Relaxed structures from a DFT study of N2 adsorbed on bare Cu(111)

They can include metastable forms and reference structures, such as a clean host or a free molecule. Learned potentials proposed many of the starting structures, and made any amorphous part.

A slab (Cu64N2), relaxed in r2SCAN+rVV10 with the first 32 atoms held:
66
Lattice="10.07 0 0 -5.035 8.7209 0 0 0 23" pbc="T T F"
Cu 0 1.454 5
Cu 2.518 1.454 5
Cu 5.035 1.454 5
Cu 7.553 1.454 5
Cu -1.259 3.634 5
Cu 1.259 3.634 5
Cu 3.776 3.634 5
Cu 6.294 3.634 5
Cu -2.518 5.814 5
Cu 0 5.814 5
Cu 2.518 5.814 5
Cu 5.035 5.814 5
Cu -3.776 7.994 5
Cu -1.259 7.994 5
Cu 1.259 7.994 5
Cu 3.776 7.994 5
Cu 1.259 0.727 7.056
Cu 3.776 0.727 7.056
Cu 6.294 0.727 7.056
Cu 8.811 0.727 7.056
Cu 0 2.907 7.056
Cu 2.518 2.907 7.056
Cu 5.035 2.907 7.056
Cu 7.553 2.907 7.056
Cu -1.259 5.087 7.056
Cu 1.259 5.087 7.056
Cu 3.776 5.087 7.056
Cu 6.294 5.087 7.056
Cu -2.518 7.267 7.056
Cu 0 7.267 7.056
Cu 2.518 7.267 7.056
Cu 5.035 7.267 7.056
Cu 2.495 0.013 9.126
Cu 4.982 0.014 9.124
Cu 7.517 0.024 9.089
Cu 10.032 0.024 9.088
Cu 1.219 2.201 9.088
Cu 3.739 2.202 9.093
Cu 6.26 2.203 9.09
Cu 8.774 2.202 9.093
Cu -0.038 4.38 9.089
Cu 2.48 4.381 9.096
Cu 4.998 4.382 9.099
Cu 7.516 4.379 9.09
Cu -1.297 6.579 9.124
Cu 1.222 6.562 9.091
Cu 3.74 6.563 9.096
Cu 6.256 6.562 9.093
Cu -0.05 1.482 11.121
Cu 2.46 1.506 11.109
Cu 4.997 1.505 11.107
Cu 7.508 1.482 11.123
Cu -1.306 3.658 11.123
Cu 1.21 3.66 11.127
Cu 3.728 3.666 11.129
Cu 6.247 3.661 11.13
Cu -2.581 5.821 11.107
Cu -0.032 5.82 11.108
Cu 2.475 5.839 11.127
Cu 4.982 5.839 11.129
Cu -3.851 8.018 11.109
Cu 1.238 8.019 11.108
Cu 3.729 8.023 11.127
Cu -1.306 8.021 11.264
N -1.306 8.021 13.238
N -1.303 8.014 14.339

A slab (Cu64N2), relaxed in r2SCAN+rVV10 with the first 32 atoms held:
66
Lattice="10.07 0 0 -5.035 8.7209 0 0 0 23" pbc="T T F"
Cu 0 1.454 5
Cu 2.518 1.454 5
Cu 5.035 1.454 5
Cu 7.553 1.454 5
Cu -1.259 3.634 5
Cu 1.259 3.634 5
Cu 3.776 3.634 5
Cu 6.294 3.634 5
Cu -2.518 5.814 5
Cu 0 5.814 5
Cu 2.518 5.814 5
Cu 5.035 5.814 5
Cu -3.776 7.994 5
Cu -1.259 7.994 5
Cu 1.259 7.994 5
Cu 3.776 7.994 5
Cu 1.259 0.727 7.056
Cu 3.776 0.727 7.056
Cu 6.294 0.727 7.056
Cu 8.811 0.727 7.056
Cu 0 2.907 7.056
Cu 2.518 2.907 7.056
Cu 5.035 2.907 7.056
Cu 7.553 2.907 7.056
Cu -1.259 5.087 7.056
Cu 1.259 5.087 7.056
Cu 3.776 5.087 7.056
Cu 6.294 5.087 7.056
Cu -2.518 7.267 7.056
Cu 0 7.267 7.056
Cu 2.518 7.267 7.056
Cu 5.035 7.267 7.056
Cu 2.48 0.021 9.096
Cu 4.998 0.022 9.096
Cu 7.517 0.022 9.096
Cu 10.034 0.021 9.097
Cu 1.222 2.201 9.097
Cu 3.74 2.201 9.098
Cu 6.257 2.201 9.098
Cu 8.775 2.201 9.097
Cu -0.037 4.382 9.1
Cu 2.481 4.381 9.098
Cu 4.998 4.382 9.098
Cu 7.516 4.381 9.097
Cu -1.295 6.561 9.099
Cu 1.221 6.561 9.1
Cu 3.74 6.562 9.097
Cu 6.257 6.562 9.097
Cu -0.046 1.48 11.127
Cu 2.472 1.48 11.128
Cu 4.989 1.48 11.128
Cu 7.507 1.48 11.129
Cu -1.306 3.659 11.126
Cu 1.214 3.658 11.126
Cu 3.731 3.66 11.128
Cu 6.247 3.66 11.128
Cu -2.566 5.84 11.125
Cu -0.046 5.84 11.135
Cu 2.474 5.84 11.126
Cu 4.989 5.841 11.128
Cu -3.822 8.021 11.127
Cu -1.306 8.023 11.123
Cu 1.214 8.023 11.123
Cu 3.731 8.021 11.128
N -0.113 6.219 14.245
N -0.268 7.142 14.81

A slab (Cu64N2), relaxed in r2SCAN+rVV10 with the first 32 atoms held:
66
Lattice="10.07 0 0 -5.035 8.7209 0 0 0 23" pbc="T T F"
Cu 0 1.454 5
Cu 2.518 1.454 5
Cu 5.035 1.454 5
Cu 7.553 1.454 5
Cu -1.259 3.634 5
Cu 1.259 3.634 5
Cu 3.776 3.634 5
Cu 6.294 3.634 5
Cu -2.518 5.814 5
Cu 0 5.814 5
Cu 2.518 5.814 5
Cu 5.035 5.814 5
Cu -3.776 7.994 5
Cu -1.259 7.994 5
Cu 1.259 7.994 5
Cu 3.776 7.994 5
Cu 1.259 0.727 7.056
Cu 3.776 0.727 7.056
Cu 6.294 0.727 7.056
Cu 8.811 0.727 7.056
Cu 0 2.907 7.056
Cu 2.518 2.907 7.056
Cu 5.035 2.907 7.056
Cu 7.553 2.907 7.056
Cu -1.259 5.087 7.056
Cu 1.259 5.087 7.056
Cu 3.776 5.087 7.056
Cu 6.294 5.087 7.056
Cu -2.518 7.267 7.056
Cu 0 7.267 7.056
Cu 2.518 7.267 7.056
Cu 5.035 7.267 7.056
Cu 2.481 0.021 9.099
Cu 4.997 0.021 9.098
Cu 7.516 0.022 9.096
Cu 10.033 0.021 9.097
Cu 1.221 2.202 9.097
Cu 3.739 2.202 9.097
Cu 6.257 2.202 9.097
Cu 8.775 2.202 9.098
Cu -0.037 4.381 9.096
Cu 2.481 4.381 9.098
Cu 4.998 4.382 9.098
Cu 7.515 4.381 9.098
Cu -1.296 6.562 9.099
Cu 1.222 6.561 9.096
Cu 3.74 6.562 9.098
Cu 6.257 6.562 9.098
Cu -0.046 1.48 11.127
Cu 2.471 1.481 11.126
Cu 4.989 1.482 11.124
Cu 7.506 1.48 11.127
Cu -1.305 3.66 11.127
Cu 1.212 3.66 11.128
Cu 3.73 3.661 11.128
Cu 6.247 3.66 11.128
Cu -2.564 5.84 11.127
Cu -0.046 5.839 11.124
Cu 2.471 5.84 11.127
Cu 4.988 5.841 11.128
Cu -3.824 8.021 11.127
Cu -1.305 8.021 11.131
Cu 1.215 8.021 11.122
Cu 3.73 8.021 11.128
N -0.621 8.004 14.35
N 0.393 8.012 14.76

A slab (Cu64N2), relaxed in rev-vdW-DF2 with the first 32 atoms held:
66
Lattice="10.204 0 0 -5.102 8.8369 0 0 0 23.3059" pbc="T T F"
Cu 0 1.473 5.066
Cu 2.551 1.473 5.066
Cu 5.102 1.473 5.066
Cu 7.653 1.473 5.066
Cu -1.276 3.682 5.066
Cu 1.276 3.682 5.066
Cu 3.826 3.682 5.066
Cu 6.378 3.682 5.066
Cu -2.551 5.891 5.066
Cu 0 5.891 5.066
Cu 2.551 5.891 5.066
Cu 5.102 5.891 5.066
Cu -3.826 8.1 5.066
Cu -1.276 8.1 5.066
Cu 1.276 8.1 5.066
Cu 3.826 8.1 5.066
Cu 1.276 0.737 7.15
Cu 3.826 0.737 7.15
Cu 6.378 0.737 7.15
Cu 8.928 0.737 7.15
Cu 0 2.946 7.15
Cu 2.551 2.946 7.15
Cu 5.102 2.946 7.15
Cu 7.653 2.946 7.15
Cu -1.276 5.155 7.15
Cu 1.276 5.155 7.15
Cu 3.826 5.155 7.15
Cu 6.378 5.155 7.15
Cu -2.551 7.364 7.15
Cu 0 7.364 7.15
Cu 2.552 7.364 7.15
Cu 5.102 7.364 7.15
Cu 2.532 0.011 9.245
Cu 5.051 0.012 9.244
Cu 7.62 0.022 9.206
Cu 10.169 0.022 9.206
Cu 1.239 2.228 9.206
Cu 3.792 2.229 9.21
Cu 6.347 2.23 9.207
Cu 8.894 2.229 9.212
Cu -0.036 4.436 9.206
Cu 2.516 4.437 9.214
Cu 5.068 4.438 9.216
Cu 7.62 4.435 9.207
Cu 1.242 6.647 9.209
Cu 3.793 6.648 9.214
Cu 6.343 6.647 9.21
Cu -1.311 6.665 9.244
Cu -0.045 1.499 11.269
Cu 2.498 1.523 11.255
Cu 5.07 1.521 11.253
Cu 7.613 1.498 11.271
Cu -1.317 3.704 11.272
Cu 1.232 3.706 11.274
Cu 3.784 3.712 11.277
Cu 6.336 3.706 11.277
Cu -2.609 5.895 11.253
Cu -0.027 5.894 11.254
Cu 2.513 5.913 11.274
Cu 5.055 5.913 11.277
Cu -3.896 8.121 11.255
Cu 1.26 8.122 11.254
Cu 3.784 8.126 11.274
Cu -1.318 8.125 11.414
N -1.316 8.123 13.418
N -1.317 8.122 14.527

A slab (Cu64N2), relaxed in vdW-DF2 with the first 32 atoms held:
66
Lattice="10.6168 0 0 -5.3084 9.1944 0 0 0 24.2489" pbc="T T F"
Cu 0 1.533 5.271
Cu 2.655 1.533 5.271
Cu 5.308 1.533 5.271
Cu 7.963 1.533 5.271
Cu -1.327 3.831 5.271
Cu 1.327 3.831 5.271
Cu 3.981 3.831 5.271
Cu 6.636 3.831 5.271
Cu -2.655 6.13 5.271
Cu 0 6.13 5.271
Cu 2.655 6.13 5.271
Cu 5.308 6.13 5.271
Cu -3.981 8.428 5.271
Cu -1.327 8.428 5.271
Cu 1.327 8.428 5.271
Cu 3.981 8.428 5.271
Cu 1.327 0.766 7.439
Cu 3.981 0.766 7.439
Cu 6.636 0.766 7.439
Cu 9.289 0.766 7.439
Cu 0 3.065 7.439
Cu 2.655 3.065 7.439
Cu 5.308 3.065 7.439
Cu 7.963 3.065 7.439
Cu -1.327 5.363 7.439
Cu 1.327 5.363 7.439
Cu 3.981 5.363 7.439
Cu 6.636 5.363 7.439
Cu -2.655 7.662 7.439
Cu 0 7.662 7.439
Cu 2.655 7.662 7.439
Cu 5.308 7.662 7.439
Cu 2.631 0.013 9.588
Cu 5.286 0.013 9.587
Cu 7.941 0.013 9.587
Cu 10.594 0.013 9.588
Cu 1.304 2.312 9.588
Cu 3.959 2.312 9.588
Cu 6.614 2.312 9.588
Cu 9.267 2.312 9.588
Cu -0.022 4.609 9.587
Cu 2.632 4.61 9.589
Cu 5.286 4.61 9.588
Cu 7.94 4.609 9.588
Cu -1.35 6.909 9.587
Cu 1.305 6.909 9.587
Cu 3.959 6.909 9.589
Cu 6.613 6.909 9.588
Cu -0.022 1.545 11.742
Cu 2.632 1.546 11.741
Cu 5.287 1.546 11.741
Cu 7.941 1.545 11.742
Cu -1.349 3.844 11.742
Cu 1.305 3.844 11.742
Cu 3.959 3.844 11.742
Cu 6.614 3.844 11.742
Cu -2.677 6.142 11.739
Cu -0.021 6.142 11.738
Cu 2.632 6.143 11.742
Cu 5.286 6.143 11.742
Cu -4.004 8.441 11.741
Cu -1.349 8.441 11.738
Cu 1.306 8.441 11.739
Cu 3.959 8.441 11.742
N -1.208 8.237 15.236
N -0.787 7.323 15.682

A slab (Cu64N2), relaxed in RPBE with the first 32 atoms held:
66
Lattice="10.3882 0 0 -5.1941 8.9965 0 0 0 23.7268" pbc="T T F"
Cu 0 1.5 5.158
Cu 2.598 1.5 5.158
Cu 5.194 1.5 5.158
Cu 7.792 1.5 5.158
Cu -1.299 3.749 5.158
Cu 1.299 3.749 5.158
Cu 3.895 3.749 5.158
Cu 6.493 3.749 5.158
Cu -2.598 5.998 5.158
Cu 0 5.998 5.158
Cu 2.598 5.998 5.158
Cu 5.194 5.998 5.158
Cu -3.895 8.247 5.158
Cu -1.299 8.247 5.158
Cu 1.299 8.247 5.158
Cu 3.895 8.247 5.158
Cu 1.299 0.75 7.279
Cu 3.895 0.75 7.279
Cu 6.493 0.75 7.279
Cu 9.089 0.75 7.279
Cu 0 2.999 7.279
Cu 2.598 2.999 7.279
Cu 5.194 2.999 7.279
Cu 7.792 2.999 7.279
Cu -1.299 5.248 7.279
Cu 1.299 5.248 7.279
Cu 3.895 5.248 7.279
Cu 6.493 5.248 7.279
Cu -2.598 7.497 7.279
Cu 0 7.497 7.279
Cu 2.598 7.497 7.279
Cu 5.194 7.497 7.279
Cu 2.563 0.02 9.381
Cu 5.159 0.02 9.38
Cu 7.757 0.02 9.38
Cu 10.354 0.02 9.38
Cu 1.264 2.269 9.38
Cu 3.861 2.269 9.38
Cu 6.458 2.269 9.38
Cu 9.055 2.269 9.38
Cu -0.035 4.518 9.38
Cu 2.563 4.518 9.38
Cu 5.16 4.518 9.38
Cu 7.757 4.518 9.38
Cu -1.333 6.767 9.381
Cu 1.264 6.767 9.38
Cu 3.861 6.767 9.38
Cu 6.458 6.767 9.38
Cu -0.042 1.523 11.472
Cu 2.555 1.524 11.473
Cu 5.152 1.523 11.473
Cu 7.749 1.523 11.472
Cu -1.34 3.773 11.473
Cu 1.257 3.773 11.472
Cu 3.854 3.773 11.472
Cu 6.451 3.773 11.473
Cu -2.639 6.022 11.473
Cu -0.042 6.022 11.473
Cu 2.555 6.022 11.472
Cu 5.152 6.022 11.473
Cu -3.938 8.271 11.473
Cu -1.34 8.271 11.474
Cu 1.257 8.271 11.473
Cu 3.854 8.271 11.472
N -1.79 8.8 15.989
N -1.776 8.748 17.093
